Relaxed structures from a DFT study of interstitial F at the 1/2⟨111⟩ edge dislocation in Mo (Im-3m)

They can include metastable forms and reference structures, such as a clean host or a free molecule. Learned potentials proposed many of the starting structures, and made any amorphous part.

The defect in the dipole's cell (FMo609), relaxed in PBEsol with the first 426 atoms held:
610
Lattice="39.4671 0 0 0.48 30.9928 -2.5555 0 0 7.6665" pbc="T T T"
Mo 0.737 15.525 -1.279
Mo 19.166 15.548 -1.276
Mo 3.352 15.666 -1.283
Mo 16.553 15.688 -1.271
Mo 5.978 15.79 -1.285
Mo 13.926 15.808 -1.269
Mo 8.623 15.868 -1.281
Mo 11.278 15.875 -1.274
Mo 19.305 20.083 -1.265
Mo 3.249 20.169 -1.292
Mo 16.651 20.191 -1.264
Mo 5.921 20.255 -1.288
Mo 8.605 20.305 -1.281
Mo 11.294 20.31 -1.274
Mo 13.979 20.27 -1.267
Mo 3.116 24.606 -1.279
Mo 16.776 24.633 -1.279
Mo 5.853 24.684 -1.278
Mo 8.585 24.732 -1.278
Mo 11.314 24.739 -1.277
Mo 14.043 24.704 -1.277
Mo 19.711 28.874 -1.284
Mo 2.982 28.958 -1.275
Mo 16.897 29.002 -1.282
Mo 5.782 29.067 -1.276
Mo 8.563 29.141 -1.276
Mo 14.105 29.103 -1.283
Mo 11.332 29.156 -1.281
Mo 7.921 9.15 -0.061
Mo 0.536 0.027 -0.001
Mo 17.433 0.123 -0.001
Mo 3.369 0.162 -0.002
Mo 6.193 0.287 -0.003
Mo 14.602 0.259 -0.001
Mo 8.998 0.365 -0.001
Mo 11.792 0.355 -0.001
Mo 26 4.092 0.002
Mo 28.751 4.053 -0.001
Mo 31.499 4.063 -0.003
Mo 34.255 4.121 -0.004
Mo 23.237 4.174 0.003
Mo 37.024 4.211 -0.005
Mo 0.342 4.321 -0.009
Mo 20.457 4.281 0.006
Mo 3.151 4.448 -0.015
Mo 17.654 4.41 0.012
Mo 6.005 4.602 -0.018
Mo 14.806 4.567 0.015
Mo 11.882 4.737 0
Mo 8.942 4.756 -0.001
Mo 26.061 8.509 -0.007
Mo 28.769 8.474 -0.003
Mo 31.477 8.481 0.001
Mo 34.185 8.527 0.005
Mo 23.36 8.578 -0.009
Mo 36.887 8.604 0.007
Mo 20.668 8.673 -0.008
Mo 39.581 8.703 0.005
Mo 2.783 8.817 0
Mo 17.996 8.785 -0.003
Mo 15.368 8.926 0.015
Mo 5.402 8.957 -0.021
Mo 10.372 9.237 0.008
Mo 26.12 12.958 -0.013
Mo 34.122 12.977 0.009
Mo 23.472 13.054 -0.015
Mo 36.768 13.08 0.011
Mo 20.845 13.179 -0.012
Mo 39.395 13.207 0.009
Mo 2.541 13.349 0.006
Mo 18.233 13.32 -0.008
Mo 5.145 13.5 0.004
Mo 15.631 13.474 -0.004
Mo 7.76 13.626 0.002
Mo 13.021 13.609 -0.001
Mo 10.391 13.67 0
Mo 20.969 17.727 0.007
Mo 2.426 17.883 -0.013
Mo 18.353 17.864 0.012
Mo 5.066 17.995 -0.012
Mo 15.719 17.981 0.014
Mo 7.724 18.072 -0.007
Mo 10.396 18.096 0.002
Mo 13.065 18.064 0.01
Mo 2.286 22.367 -0.008
Mo 15.813 22.448 0.007
Mo 18.508 22.36 0.006
Mo 4.986 22.452 -0.007
Mo 7.693 22.509 -0.004
Mo 10.401 22.529 0.001
Mo 13.109 22.507 0.004
Mo 2.124 26.756 0.004
Mo 18.688 26.756 -0.007
Mo 4.898 26.854 0.002
Mo 7.657 26.924 0.001
Mo 10.407 26.95 0
Mo 13.156 26.926 -0.003
Mo 15.914 26.857 -0.004
Mo 21.696 30.924 -0.001
Mo 38.594 30.931 -0.001
Mo 12.836 9.119 0.058
Mo 4.847 6.682 1.25
Mo 7.726 6.818 1.226
Mo 22.242 2.038 1.281
Mo 36.157 2.006 1.274
Mo 38.969 2.127 1.272
Mo 19.421 2.17 1.283
Mo 2.33 2.26 1.269
Mo 16.58 2.319 1.285
Mo 5.179 2.408 1.269
Mo 8.033 2.543 1.271
Mo 13.721 2.477 1.281
Mo 10.875 2.571 1.279
Mo 25.12 6.316 1.276
Mo 27.85 6.268 1.276
Mo 30.578 6.262 1.276
Mo 33.309 6.298 1.277
Mo 22.385 6.396 1.278
Mo 36.044 6.367 1.277
Mo 19.643 6.496 1.283
Mo 38.785 6.46 1.275
Mo 2.066 6.567 1.267
Mo 16.886 6.612 1.296
Mo 14.068 6.742 1.31
Mo 11.056 6.852 1.3
Mo 27.882 10.699 1.27
Mo 30.571 10.69 1.277
Mo 33.258 10.725 1.284
Mo 22.534 10.842 1.262
Mo 25.2 10.752 1.264
Mo 35.934 10.801 1.29
Mo 38.594 10.906 1.29
Mo 1.764 11.03 1.288
Mo 19.887 10.957 1.265
Mo 17.268 11.093 1.27
Mo 4.369 11.178 1.281
Mo 14.681 11.264 1.281
Mo 6.945 11.353 1.271
Mo 12.107 11.42 1.286
Mo 9.524 11.462 1.274
Mo 22.646 15.356 1.27
Mo 38.463 15.43 1.279
Mo 20.036 15.499 1.276
Mo 1.608 15.573 1.275
Mo 17.425 15.642 1.284
Mo 4.225 15.71 1.271
Mo 6.857 15.822 1.271
Mo 14.804 15.772 1.287
Mo 9.509 15.879 1.276
Mo 12.163 15.86 1.284
Mo 1.477 20.097 1.264
Mo 4.138 20.201 1.263
Mo 14.872 20.248 1.29
Mo 17.538 20.157 1.291
Mo 6.814 20.276 1.27
Mo 9.502 20.311 1.276
Mo 12.19 20.302 1.284
Mo 4.029 24.635 1.277
Mo 17.689 24.604 1.276
Mo 6.765 24.704 1.276
Mo 9.495 24.739 1.278
Mo 12.223 24.732 1.278
Mo 14.953 24.684 1.278
Mo 20.653 28.828 1.27
Mo 1.106 28.876 1.282
Mo 3.917 28.997 1.28
Mo 17.833 28.961 1.272
Mo 6.712 29.097 1.28
Mo 12.255 29.145 1.275
Mo 15.033 29.074 1.272
Mo 9.486 29.154 1.278
Mo 37.95 4.246 2.55
Mo 1.275 4.361 2.545
Mo 4.096 4.495 2.539
Mo 6.971 4.659 2.537
Mo 26.964 8.493 2.55
Mo 21.564 8.639 2.547
Mo 24.26 8.552 2.547
Mo 6.254 9.014 2.521
Mo 8.748 9.203 2.507
Mo 27.007 12.936 2.544
Mo 24.353 13.019 2.54
Mo 21.718 13.135 2.542
Mo 19.102 13.271 2.546
Mo 0.676 17.796 2.544
Mo 3.303 17.923 2.542
Mo 5.95 18.025 2.544
Mo 3.185 22.398 2.547
Mo 5.887 22.475 2.549
Mo 19.617 26.718 2.547
Mo 1.48 0.072 2.554
Mo 18.378 0.075 2.554
Mo 4.312 0.206 2.554
Mo 15.544 0.216 2.554
Mo 7.13 0.321 2.553
Mo 12.727 0.331 2.556
Mo 9.93 0.373 2.554
Mo 24.16 4.143 2.558
Mo 26.917 4.074 2.557
Mo 29.666 4.051 2.554
Mo 32.417 4.078 2.552
Mo 35.176 4.148 2.552
Mo 21.386 4.243 2.561
Mo 18.592 4.365 2.566
Mo 15.761 4.51 2.57
Mo 12.871 4.684 2.567
Mo 9.923 4.78 2.555
Mo 29.671 8.472 2.554
Mo 32.38 8.492 2.558
Mo 35.087 8.55 2.561
Mo 37.787 8.635 2.562
Mo 1.008 8.739 2.56
Mo 18.882 8.746 2.551
Mo 3.665 8.86 2.552
Mo 16.235 8.876 2.562
Mo 13.665 9.045 2.599
Mo 11.18 9.222 2.593
Mo 32.348 12.93 2.561
Mo 35.006 13.008 2.566
Mo 37.646 13.12 2.566
Mo 0.801 13.253 2.564
Mo 3.409 13.399 2.561
Mo 16.498 13.422 2.551
Mo 6.015 13.547 2.559
Mo 13.892 13.569 2.553
Mo 8.635 13.652 2.557
Mo 11.269 13.661 2.556
Mo 19.227 17.82 2.566
Mo 16.6 17.945 2.569
Mo 13.952 18.041 2.567
Mo 8.614 18.086 2.55
Mo 11.287 18.092 2.56
Mo 16.712 22.421 2.562
Mo 8.596 22.52 2.553
Mo 11.304 22.526 2.557
Mo 14.012 22.491 2.56
Mo 3.05 26.791 2.558
Mo 16.837 26.826 2.55
Mo 5.819 26.882 2.557
Mo 8.574 26.938 2.556
Mo 11.323 26.948 2.554
Mo 14.074 26.907 2.552
Mo 39.539 30.976 2.555
Mo 23.177 1.997 3.836
Mo 37.092 2.045 3.829
Mo 20.364 2.124 3.837
Mo 0.443 2.17 3.827
Mo 3.277 2.308 3.824
Mo 17.53 2.267 3.84
Mo 14.674 2.425 3.839
Mo 6.132 2.458 3.825
Mo 8.98 2.568 3.826
Mo 11.822 2.555 3.837
Mo 26.031 6.296 3.831
Mo 28.759 6.262 3.831
Mo 31.488 6.269 3.831
Mo 34.22 6.318 3.832
Mo 23.297 6.366 3.832
Mo 36.957 6.397 3.832
Mo 0.233 6.494 3.828
Mo 20.558 6.461 3.835
Mo 2.987 6.605 3.816
Mo 17.809 6.572 3.845
Mo 5.788 6.724 3.801
Mo 8.73 6.847 3.791
Mo 26.093 10.73 3.821
Mo 28.778 10.691 3.827
Mo 31.467 10.697 3.834
Mo 34.152 10.747 3.842
Mo 23.421 10.809 3.817
Mo 36.823 10.834 3.845
Mo 20.767 10.916 3.819
Mo 39.476 10.945 3.845
Mo 18.138 11.045 3.824
Mo 2.636 11.076 3.842
Mo 5.231 11.236 3.833
Mo 15.54 11.203 3.832
Mo 7.805 11.399 3.826
Mo 12.967 11.376 3.841
Mo 10.387 11.468 3.835
Mo 20.905 15.451 3.829
Mo 39.334 15.478 3.833
Mo 2.48 15.62 3.828
Mo 18.296 15.595 3.837
Mo 15.679 15.732 3.841
Mo 5.101 15.752 3.825
Mo 7.739 15.848 3.828
Mo 13.045 15.837 3.841
Mo 10.394 15.881 3.835
Mo 2.362 20.134 3.819
Mo 18.423 20.121 3.846
Mo 5.028 20.23 3.821
Mo 15.762 20.221 3.846
Mo 7.709 20.293 3.827
Mo 10.398 20.313 3.834
Mo 13.085 20.288 3.841
Mo 2.202 24.575 3.833
Mo 18.602 24.572 3.83
Mo 4.942 24.661 3.832
Mo 7.675 24.72 3.832
Mo 10.405 24.741 3.833
Mo 13.133 24.72 3.833
Mo 15.864 24.66 3.832
Mo 2.045 28.918 3.836
Mo 18.771 28.919 3.827
Mo 4.851 29.034 3.835
Mo 15.964 29.04 3.828
Mo 7.638 29.122 3.835
Mo 13.179 29.128 3.829
Mo 10.409 29.159 3.832
Mo 15.018 6.695 3.86
Mo 12.106 6.833 3.881
Mo 19.324 0.027 5.11
Mo 2.425 0.117 5.11
Mo 5.254 0.248 5.109
Mo 16.488 0.17 5.109
Mo 8.065 0.348 5.109
Mo 13.663 0.298 5.111
Mo 10.86 0.369 5.109
Mo 25.081 4.116 5.113
Mo 27.834 4.061 5.111
Mo 30.582 4.054 5.108
Mo 33.335 4.097 5.107
Mo 22.313 4.207 5.115
Mo 36.099 4.179 5.106
Mo 19.526 4.322 5.119
Mo 38.878 4.283 5.103
Mo 2.211 4.403 5.099
Mo 5.047 4.546 5.093
Mo 16.71 4.458 5.126
Mo 13.843 4.626 5.127
Mo 7.948 4.712 5.099
Mo 10.895 4.772 5.108
Mo 25.16 8.528 5.103
Mo 27.866 8.482 5.106
Mo 30.574 8.474 5.11
Mo 33.283 8.508 5.114
Mo 22.462 8.607 5.102
Mo 35.988 8.576 5.117
Mo 19.774 8.708 5.104
Mo 38.685 8.668 5.117
Mo 1.898 8.776 5.114
Mo 17.114 8.829 5.112
Mo 4.54 8.907 5.101
Mo 14.512 8.981 5.139
Mo 7.095 9.082 5.061
Mo 9.574 9.234 5.087
Mo 27.895 12.919 5.101
Mo 25.235 12.986 5.096
Mo 33.236 12.951 5.118
Mo 35.888 13.042 5.121
Mo 22.594 13.093 5.096
Mo 19.972 13.224 5.099
Mo 38.521 13.163 5.121
Mo 1.672 13.3 5.119
Mo 4.277 13.45 5.115
Mo 17.365 13.37 5.104
Mo 14.762 13.523 5.107
Mo 6.886 13.59 5.114
Mo 12.146 13.64 5.111
Mo 9.513 13.667 5.112
Mo 1.55 17.84 5.099
Mo 20.099 17.774 5.12
Mo 17.478 17.906 5.124
Mo 4.184 17.96 5.098
Mo 14.837 18.013 5.123
Mo 6.836 18.051 5.101
Mo 9.504 18.094 5.109
Mo 12.177 18.081 5.118
Mo 4.085 22.426 5.103
Mo 17.611 22.392 5.118
Mo 6.79 22.494 5.105
Mo 9.499 22.527 5.11
Mo 12.207 22.519 5.113
Mo 14.913 22.471 5.117
Mo 1.196 26.72 5.116
Mo 3.974 26.824 5.113
Mo 17.761 26.792 5.105
Mo 6.739 26.905 5.112
Mo 9.491 26.947 5.111
Mo 12.239 26.94 5.108
Mo 14.993 26.884 5.107
Mo 20.75 30.972 5.11
Mo 12.011 9.179 5.168
Mo 6.746 6.771 6.35
Mo 24.11 1.959 6.391
Mo 35.223 1.969 6.385
Mo 21.304 2.08 6.392
Mo 38.03 2.085 6.383
Mo 1.385 2.214 6.382
Mo 18.477 2.218 6.394
Mo 4.227 2.357 6.38
Mo 15.628 2.372 6.396
Mo 7.084 2.505 6.384
Mo 12.77 2.521 6.391
Mo 9.927 2.575 6.386
Mo 24.209 6.34 6.387
Mo 26.94 6.28 6.386
Mo 29.668 6.26 6.387
Mo 32.398 6.281 6.387
Mo 35.132 6.341 6.387
Mo 21.472 6.427 6.389
Mo 37.871 6.428 6.387
Mo 1.149 6.53 6.381
Mo 18.727 6.533 6.397
Mo 3.913 6.644 6.367
Mo 15.956 6.653 6.412
Mo 13.098 6.794 6.433
Mo 9.837 6.851 6.375
Mo 26.987 10.712 6.378
Mo 29.674 10.688 6.385
Mo 32.363 10.709 6.392
Mo 24.31 10.779 6.374
Mo 35.044 10.772 6.399
Mo 21.649 10.878 6.373
Mo 37.71 10.868 6.401
Mo 0.888 10.987 6.401
Mo 19.011 11 6.377
Mo 3.505 11.125 6.396
Mo 16.403 11.146 6.383
Mo 6.089 11.297 6.385
Mo 13.826 11.325 6.396
Mo 8.665 11.438 6.381
Mo 11.248 11.452 6.396
Mo 21.775 15.403 6.383
Mo 37.592 15.383 6.391
Mo 31.616 24.125 -1.414
Mo 29.681 19.509 -1.288
Mo 27.094 19.615 -1.282
Mo 32.265 19.606 -1.275
Mo 24.521 19.794 -1.268
Mo 34.845 19.768 -1.291
Mo 21.927 19.949 -1.265
Mo 37.444 19.921 -1.296
Mo 0.6 20.054 -1.294
Mo 27.795 24.129 -1.335
Mo 25.015 24.306 -1.296
Mo 34.342 24.28 -1.265
Mo 22.245 24.427 -1.284
Mo 37.115 24.398 -1.275
Mo 0.38 24.507 -1.28
Mo 19.51 24.538 -1.28
Mo 28.235 28.439 -1.289
Mo 31.088 28.423 -1.262
Mo 25.389 28.587 -1.285
Mo 33.957 28.558 -1.274
Mo 22.537 28.74 -1.285
Mo 36.81 28.704 -1.276
Mo 39.638 28.837 -1.274
Mo 28.786 12.906 -0.007
Mo 31.459 12.913 0.003
Mo 28.801 17.331 -0.002
Mo 31.438 17.341 -0.003
Mo 26.177 17.426 0.002
Mo 34.057 17.453 -0.009
Mo 23.571 17.573 0.004
Mo 36.664 17.601 -0.01
Mo 39.273 17.747 -0.012
Mo 28.874 21.717 -0.007
Mo 31.353 21.725 0.004
Mo 26.392 21.953 -0.012
Mo 33.839 21.977 0.003
Mo 23.818 22.119 0.004
Mo 36.425 22.139 -0.012
Mo 21.179 22.248 0.008
Mo 39.075 22.259 -0.013
Mo 27.156 26.328 -0.013
Mo 30.075 26.286 -0.03
Mo 33.14 26.361 0.022
Mo 24.286 26.505 -0.016
Mo 36.006 26.521 0.008
Mo 21.473 26.64 -0.011
Mo 38.811 26.646 0.004
Mo 30.143 30.623 0.002
Mo 27.352 30.665 0.001
Mo 32.943 30.681 -0.002
Mo 24.53 30.786 0.001
Mo 35.767 30.803 -0.001
F 30.533 24.213 0.423
Mo 30.587 1.848 1.275
Mo 25.044 1.926 1.28
Mo 27.821 1.852 1.279
Mo 33.363 1.907 1.275
Mo 27.909 15.136 1.27
Mo 30.563 15.117 1.278
Mo 25.267 15.224 1.267
Mo 33.216 15.176 1.282
Mo 35.847 15.291 1.282
Mo 30.551 19.52 1.285
Mo 27.959 19.572 1.273
Mo 33.138 19.637 1.28
Mo 25.383 19.733 1.28
Mo 35.713 19.82 1.263
Mo 22.795 19.9 1.29
Mo 20.18 20.038 1.291
Mo 38.314 19.969 1.26
Mo 25.904 24.253 1.262
Mo 35.278 24.321 1.283
Mo 23.158 24.388 1.265
Mo 38.028 24.436 1.277
Mo 1.294 24.541 1.275
Mo 20.423 24.503 1.275
Mo 29.202 28.411 1.273
Mo 26.349 28.524 1.274
Mo 32.053 28.459 1.284
Mo 34.911 28.609 1.278
Mo 23.485 28.69 1.271
Mo 37.754 28.749 1.282
Mo 28.56 24.017 1.351
Mo 32.547 24.132 1.38
Mo 34.93 17.499 2.548
Mo 37.533 17.651 2.545
Mo 27.215 21.863 2.538
Mo 37.305 22.183 2.543
Mo 0.499 22.296 2.545
Mo 25.234 26.449 2.546
Mo 22.405 26.594 2.545
Mo 29.677 12.902 2.552
Mo 29.68 17.327 2.553
Mo 27.047 17.383 2.557
Mo 32.314 17.369 2.553
Mo 24.436 17.518 2.557
Mo 21.837 17.675 2.562
Mo 29.7 21.762 2.55
Mo 32.158 21.84 2.591
Mo 34.692 22.033 2.552
Mo 24.681 22.065 2.556
Mo 22.061 22.21 2.564
Mo 19.399 22.324 2.563
Mo 28.161 26.242 2.585
Mo 31.168 26.274 2.588
Mo 34.115 26.431 2.563
Mo 36.946 26.564 2.561
Mo 39.74 26.684 2.56
Mo 28.281 30.644 2.558
Mo 31.072 30.631 2.555
Mo 25.473 30.741 2.556
Mo 33.883 30.719 2.554
Mo 36.71 30.846 2.554
Mo 22.639 30.881 2.554
Mo 28.743 1.843 3.834
Mo 25.97 1.898 3.835
Mo 31.509 1.859 3.83
Mo 34.292 1.939 3.829
Mo 28.795 15.122 3.828
Mo 31.448 15.13 3.833
Mo 26.145 15.19 3.822
Mo 34.094 15.212 3.839
Mo 23.518 15.309 3.825
Mo 36.72 15.336 3.836
Mo 28.818 19.54 3.827
Mo 31.412 19.56 3.834
Mo 26.235 19.66 3.834
Mo 33.99 19.698 3.829
Mo 23.658 19.846 3.843
Mo 36.575 19.872 3.817
Mo 21.055 19.995 3.846
Mo 39.189 20.012 3.816
Mo 26.886 24.191 3.824
Mo 33.428 24.232 3.814
Mo 24.082 24.346 3.822
Mo 36.198 24.36 3.842
Mo 21.332 24.465 3.831
Mo 38.942 24.472 3.83
Mo 30.15 28.42 3.843
Mo 27.307 28.473 3.831
Mo 33.006 28.511 3.832
Mo 24.433 28.639 3.826
Mo 35.863 28.659 3.838
Mo 21.592 28.786 3.827
Mo 38.698 28.794 3.837
Mo 30.388 24.142 3.851
Mo 30.568 12.905 5.111
Mo 27.924 17.35 5.109
Mo 30.561 17.331 5.11
Mo 33.189 17.407 5.103
Mo 25.307 17.473 5.115
Mo 35.798 17.548 5.104
Mo 22.705 17.625 5.117
Mo 38.402 17.7 5.1
Mo 28.043 21.804 5.082
Mo 30.486 21.766 5.133
Mo 32.988 21.925 5.115
Mo 25.54 22.008 5.106
Mo 35.551 22.093 5.102
Mo 22.944 22.168 5.119
Mo 38.187 22.222 5.098
Mo 1.394 22.332 5.101
Mo 20.291 22.287 5.119
Mo 29.169 26.188 5.126
Mo 32.184 26.314 5.109
Mo 26.195 26.396 5.093
Mo 23.345 26.55 5.099
Mo 35.062 26.47 5.119
Mo 37.881 26.606 5.117
Mo 20.541 26.68 5.102
Mo 29.215 30.623 5.114
Mo 26.409 30.703 5.11
Mo 32.01 30.657 5.111
Mo 23.585 30.833 5.111
Mo 34.825 30.762 5.11
Mo 37.654 30.891 5.11
Mo 29.664 1.842 6.388
Mo 26.898 1.87 6.391
Mo 32.433 1.878 6.385
Mo 29.679 15.115 6.385
Mo 27.025 15.158 6.38
Mo 32.333 15.151 6.392
Mo 34.973 15.248 6.394
Mo 24.391 15.264 6.379

The defect in the perfect supercell (FMo216), relaxed in PBEsol with the first 28 atoms held:
217
Lattice="21.6841 0 0 10.8421 19.9182 3.8332 0 0 7.6665" pbc="T T T"
Mo 12.649 6.639 1.278
Mo 11.746 8.853 2.556
Mo 14.456 8.853 2.556
Mo 19.877 13.279 2.556
Mo 28.009 13.279 2.556
Mo 13.553 6.639 3.833
Mo 10.842 11.066 3.833
Mo 13.553 11.066 3.833
Mo 16.263 11.066 3.833
Mo 21.684 15.492 3.833
Mo 24.395 15.492 3.833
Mo 12.649 8.853 5.111
Mo 7.228 13.279 5.111
Mo 20.781 13.279 5.111
Mo 23.491 17.705 5.111
Mo 11.746 11.066 6.389
Mo 14.456 11.066 6.389
Mo 22.588 15.492 6.389
Mo 25.298 15.492 6.389
Mo 13.553 8.853 7.667
Mo 18.974 13.279 7.667
Mo 27.105 13.279 7.667
Mo 24.395 17.705 7.667
Mo 9.939 11.066 8.944
Mo 12.649 11.066 8.944
Mo 15.36 11.066 8.944
Mo 23.491 15.492 8.944
Mo 26.202 15.492 8.944
Mo 4.567 2.193 1.304
Mo 7.253 2.209 1.272
Mo 9.946 2.213 1.276
Mo 12.652 2.214 1.273
Mo 15.351 2.214 1.282
Mo 18.055 2.212 1.276
Mo 20.748 2.213 1.268
Mo 4.553 6.691 1.3
Mo 23.486 6.684 1.288
Mo 1.732 2.117 1.532
Mo 11.749 -0.001 2.554
Mo 3.627 4.425 2.566
Mo 6.336 4.439 2.555
Mo 9.043 4.43 2.554
Mo 11.748 4.427 2.554
Mo 14.452 4.429 2.555
Mo 17.155 4.432 2.554
Mo 19.861 4.43 2.561
Mo 22.58 4.449 2.554
Mo 6.34 8.868 2.558
Mo 9.041 8.855 2.556
Mo 17.163 8.857 2.554
Mo 19.873 8.86 2.556
Mo 22.579 8.874 2.559
Mo 25.3 8.868 2.557
Mo 9.034 13.277 2.557
Mo 11.745 13.276 2.556
Mo 14.458 13.273 2.558
Mo 17.168 13.277 2.557
Mo 25.3 13.281 2.556
Mo 5.472 2.204 3.794
Mo 8.15 2.211 3.831
Mo 10.853 2.213 3.827
Mo 13.551 2.214 3.834
Mo 16.25 2.212 3.832
Mo 18.943 2.213 3.827
Mo 21.618 2.205 3.849
Mo 5.428 6.647 3.837
Mo 8.139 6.647 3.833
Mo 10.847 6.642 3.832
Mo 16.258 6.643 3.834
Mo 18.963 6.649 3.83
Mo 21.676 6.655 3.829
Mo 24.395 6.658 3.829
Mo 8.135 11.069 3.834
Mo 18.971 11.069 3.832
Mo 21.683 11.073 3.831
Mo 24.394 11.082 3.833
Mo 27.107 11.069 3.836
Mo 10.841 15.484 3.837
Mo 13.555 15.483 3.835
Mo 16.267 15.483 3.836
Mo 18.977 15.487 3.835
Mo 27.102 15.49 3.834
Mo 29.814 15.488 3.834
Mo 16.292 19.89 3.849
Mo 21.693 19.913 3.833
Mo 27.096 19.913 3.837
Mo 2.71 2.2 3.87
Mo 10.829 19.897 3.85
Mo 13.565 19.856 3.855
Mo 12.651 -0.001 5.111
Mo 4.527 4.444 5.107
Mo 7.244 4.431 5.107
Mo 9.947 4.43 5.107
Mo 12.65 4.427 5.112
Mo 15.352 4.432 5.109
Mo 18.055 4.43 5.113
Mo 20.754 4.45 5.103
Mo 23.469 4.471 5.081
Mo 7.235 8.859 5.111
Mo 9.943 8.856 5.112
Mo 15.357 8.855 5.11
Mo 18.065 8.858 5.111
Mo 20.773 8.864 5.11
Mo 23.491 8.868 5.11
Mo 26.209 8.875 5.103
Mo 9.938 13.276 5.112
Mo 12.649 13.274 5.112
Mo 15.361 13.276 5.112
Mo 18.072 13.275 5.112
Mo 23.491 13.282 5.11
Mo 26.202 13.282 5.112
Mo 9.933 17.698 5.116
Mo 12.653 17.688 5.115
Mo 15.37 17.691 5.117
Mo 18.086 17.692 5.11
Mo 20.787 17.702 5.111
Mo 26.196 17.702 5.11
Mo 28.904 17.697 5.114
Mo 3.846 2.131 6.261
Mo 22.368 2.124 6.256
Mo 6.377 2.204 6.379
Mo 9.062 2.211 6.386
Mo 11.746 2.214 6.387
Mo 14.456 2.212 6.39
Mo 17.141 2.215 6.39
Mo 19.823 2.208 6.391
Mo 9.043 6.644 6.387
Mo 11.747 6.642 6.387
Mo 14.455 6.643 6.39
Mo 17.159 6.647 6.387
Mo 6.335 6.65 6.391
Mo 19.866 6.653 6.384
Mo 22.57 6.668 6.376
Mo 25.313 6.687 6.382
Mo 6.332 11.075 6.391
Mo 9.037 11.069 6.39
Mo 17.165 11.068 6.387
Mo 19.875 11.069 6.388
Mo 22.585 11.075 6.388
Mo 25.3 11.078 6.388
Mo 9.029 15.482 6.389
Mo 11.745 15.483 6.391
Mo 14.456 15.48 6.392
Mo 17.17 15.487 6.39
Mo 19.882 15.487 6.39
Mo 28.004 15.49 6.388
Mo 11.727 19.88 6.423
Mo 14.476 19.89 6.397
Mo 17.183 19.901 6.388
Mo 19.89 19.913 6.387
Mo 25.294 19.916 6.39
Mo 27.995 19.913 6.388
Mo 30.701 19.91 6.392
F 2.263 2.766 7.356
Mo 13.55 0 7.665
Mo 5.448 4.433 7.666
Mo 8.141 4.428 7.662
Mo 10.848 4.433 7.667
Mo 13.551 4.427 7.665
Mo 16.254 4.43 7.669
Mo 18.956 4.441 7.665
Mo 21.632 4.463 7.667
Mo 2.789 4.694 7.705
Mo 5.428 8.868 7.663
Mo 8.137 8.855 7.667
Mo 10.845 8.855 7.666
Mo 16.26 8.856 7.667
Mo 18.968 8.859 7.665
Mo 21.68 8.865 7.668
Mo 24.396 8.879 7.666
Mo 8.134 13.281 7.668
Mo 10.843 13.277 7.668
Mo 13.554 13.276 7.668
Mo 16.265 13.275 7.67
Mo 21.685 13.28 7.666
Mo 24.395 13.283 7.666
Mo 10.834 17.68 7.675
Mo 13.555 17.692 7.676
Mo 16.276 17.681 7.665
Mo 18.984 17.695 7.664
Mo 21.691 17.701 7.665
Mo 27.099 17.701 7.669
Mo 29.8 17.689 7.663
Mo 7.239 6.648 8.943
Mo 9.945 6.642 8.943
Mo 15.356 6.644 8.944
Mo 18.06 6.646 8.945
Mo 20.768 6.654 8.941
Mo 7.23 11.07 8.946
Mo 18.069 11.066 8.944
Mo 20.776 11.075 8.943
Mo 23.49 11.077 8.945
Mo 26.204 11.074 8.946
Mo 9.936 15.488 8.944
Mo 15.362 15.482 8.947
Mo 18.077 15.484 8.946
Mo 20.782 15.49 8.944
Mo 28.909 15.488 8.947
Mo 15.392 19.884 8.935
Mo 18.096 19.903 8.941
Mo 20.792 19.913 8.941
Mo 26.193 19.913 8.944
Mo 28.895 19.913 8.947
Mo 31.578 19.868 8.928
Mo 12.651 15.48 8.95
Mo 12.652 19.893 8.96
Mo 22.586 13.283 10.22
Mo 11.735 17.688 10.225
Mo 14.464 17.687 10.228
Mo 17.177 17.692 10.222
Mo 19.887 17.698 10.22
Mo 22.589 17.702 10.221
Mo 25.296 17.703 10.223
Mo 28.002 17.699 10.223
Mo 30.708 17.693 10.231
Mo 18.988 19.91 11.497
Mo 29.796 19.907 11.497
